Relaxed structures: P-3m1 SnS2(0001) on I4/mmm PbF4(001)

5 cells of SnS2(0001) on 3 of PbF4(001), with [1-100] along [110]; the film is strained by −0.9% and −4.6% in the plane and +3.2% along its normal. The learned potential PET-MAD placed the film on the substrate, for up to three pairs of terminations. DFT then relaxed up to 6 Å on each side of the interface, with the rest of the substrate held and the rest of the film rigid, and the same atoms of each slab alone.

The interface (60 F, 15 Pb, 40 S and 20 Sn atoms), relaxed in r2SCAN+rVV10:
135
Lattice="4.2807 4.2807 0 -8.5613 4.2807 0 0 0 57.6" pbc="T T F"
F -4.291 4.284 7.239
F -0.01 4.284 7.239
F 4.27 4.284 7.239
F -0.007 2.141 9.153
F -6.426 4.276 9.153
Pb -4.285 4.282 9.195
F -2.145 4.276 9.153
Pb -0.004 4.282 9.195
F 2.136 4.276 9.153
Pb 4.277 4.282 9.195
F -4.288 6.422 9.153
F -0.007 6.422 9.153
F 0.001 0.005 11.165
F -2.139 2.143 11.216
F 2.142 2.143 11.216
F -4.28 4.285 11.165
F 0.001 4.285 11.165
F -2.139 6.423 11.216
F -4.281 2.14 13.189
Pb -2.14 2.14 13.189
F 0 2.14 13.189
Pb 2.14 2.14 13.189
F -6.421 4.281 13.189
F -2.14 4.281 13.189
F 2.14 4.281 13.189
F -4.281 6.421 13.189
Pb -2.14 6.421 13.189
F 0 0 15.054
F -4.281 4.281 15.054
F 0 4.281 15.054
F -2.14 2.14 15.17
F 2.14 2.14 15.17
F -2.14 6.421 15.17
Pb 0 0 17.035
F -4.281 2.14 17.035
F 0 2.14 17.035
F -6.421 4.281 17.035
Pb -4.281 4.281 17.035
F -2.14 4.281 17.035
Pb 0 4.281 17.035
F 2.14 4.281 17.035
F -4.281 6.421 17.035
F -2.14 2.14 18.899
F 2.14 2.14 18.899
F -2.14 6.421 18.899
F 0 0 19.016
F -4.281 4.281 19.016
F 0 4.281 19.016
F -4.281 2.14 20.88
Pb -2.14 2.14 20.88
F 0 2.14 20.88
Pb 2.14 2.14 20.88
F -6.421 4.281 20.88
F -2.14 4.281 20.88
F 2.14 4.281 20.88
F -4.281 6.421 20.88
Pb -2.14 6.421 20.88
F -4.267 4.311 22.747
F 0.013 4.291 22.748
F 4.249 4.26 22.756
F -2.139 2.145 22.866
F 2.134 2.137 22.867
F -2.137 6.426 22.866
Pb -0.002 0.012 24.727
Pb -4.285 4.292 24.719
Pb -0.003 4.292 24.719
F -4.248 2.149 24.815
F -0.027 2.154 24.802
F -6.423 4.273 24.787
F -2.147 4.322 24.838
F 2.14 4.263 24.883
F -4.297 6.434 24.888
F 0.081 0.088 26.699
F -4.324 4.243 26.694
F -0.031 4.287 26.695
S -0.292 2.457 29.124
S 3.116 3.312 29.132
S -6.292 4.185 29.121
S -2.848 5.049 29.114
S 0.573 5.905 29.115
Sn -1.728 1.034 30.621
Sn 1.695 1.887 30.632
Sn -4.295 3.606 30.601
Sn -0.867 4.459 30.603
Sn -3.438 7.028 30.616
S 0.26 0.45 32.131
S -2.305 3.031 32.117
S 1.112 3.885 32.126
S -4.866 5.586 32.123
S -1.442 6.449 32.116
S -0.341 2.429 35.198
S 3.084 3.285 35.198
S -6.334 4.141 35.198
S -2.909 4.997 35.198
S 0.515 5.853 35.198
Sn -1.773 0.998 36.702
Sn 1.651 1.855 36.702
Sn -4.342 3.567 36.702
Sn -0.917 4.423 36.702
Sn -3.486 6.991 36.702
S 0.219 0.422 38.204
S -2.35 2.991 38.204
S 1.075 3.847 38.204
S -4.918 5.559 38.204
S -1.494 6.415 38.204
S -0.341 2.429 41.318
S 3.084 3.285 41.318
S -6.334 4.141 41.318
S -2.909 4.997 41.318
S 0.515 5.853 41.318
Sn -1.773 0.998 42.822
Sn 1.651 1.855 42.822
Sn -4.342 3.567 42.822
Sn -0.917 4.423 42.822
Sn -3.486 6.991 42.822
S 0.219 0.422 44.324
S -2.35 2.991 44.324
S 1.075 3.847 44.324
S -4.918 5.559 44.324
S -1.494 6.415 44.324
S -0.387 2.378 47.376
S 3.038 3.235 47.376
S -6.379 4.091 47.376
S -2.955 4.947 47.376
S 0.47 5.803 47.376
Sn -1.818 0.947 48.876
Sn 1.607 1.803 48.876
Sn -4.386 3.516 48.876
Sn -0.962 4.372 48.876
Sn -3.53 6.94 48.876
S 0.172 0.369 50.375
S -2.396 2.938 50.375
S 1.028 3.794 50.375
S -4.965 5.506 50.375
S -1.54 6.362 50.375

The strained slab of P-3m1 SnS2(0001) alone (40 S and 20 Sn atoms), relaxed in r2SCAN+rVV10:
60
Lattice="4.2807 4.2807 0 -8.5613 4.2807 0 0 0 34.56" pbc="T T F"
S -0.296 2.478 6.667
S 3.127 3.333 6.667
S -6.29 4.189 6.667
S -2.865 5.046 6.667
S 0.559 5.903 6.667
Sn -1.729 1.043 8.167
Sn 1.696 1.9 8.168
Sn -4.297 3.612 8.168
Sn -0.873 4.469 8.168
Sn -3.441 7.037 8.167
S 0.26 0.466 9.667
S -2.309 3.033 9.667
S 1.116 3.89 9.667
S -4.875 5.602 9.667
S -1.453 6.46 9.667
S -0.356 2.423 12.716
S 3.068 3.279 12.716
S -6.349 4.135 12.716
S -2.925 4.991 12.716
S 0.5 5.847 12.716
Sn -1.789 0.992 14.22
Sn 1.636 1.848 14.22
Sn -4.357 3.561 14.22
Sn -0.933 4.417 14.22
Sn -3.501 6.985 14.22
S 0.203 0.416 15.722
S -2.365 2.984 15.722
S 1.059 3.841 15.722
S -4.934 5.553 15.722
S -1.509 6.409 15.722
S -0.356 2.423 18.836
S 3.068 3.279 18.836
S -6.349 4.135 18.836
S -2.925 4.991 18.836
S 0.5 5.847 18.836
Sn -1.789 0.992 20.34
Sn 1.636 1.848 20.34
Sn -4.357 3.561 20.34
Sn -0.933 4.417 20.34
Sn -3.501 6.985 20.34
S 0.203 0.416 21.842
S -2.365 2.984 21.842
S 1.059 3.841 21.842
S -4.934 5.553 21.842
S -1.509 6.409 21.842
S -0.402 2.372 24.894
S 3.023 3.228 24.894
S -6.395 4.085 24.894
S -2.97 4.941 24.894
S 0.454 5.797 24.894
Sn -1.833 0.941 26.394
Sn 1.591 1.797 26.394
Sn -4.402 3.509 26.394
Sn -0.977 4.366 26.394
Sn -3.546 6.934 26.394
S 0.157 0.363 27.893
S -2.412 2.931 27.893
S 1.013 3.788 27.893
S -4.98 5.5 27.893
S -1.556 6.356 27.893
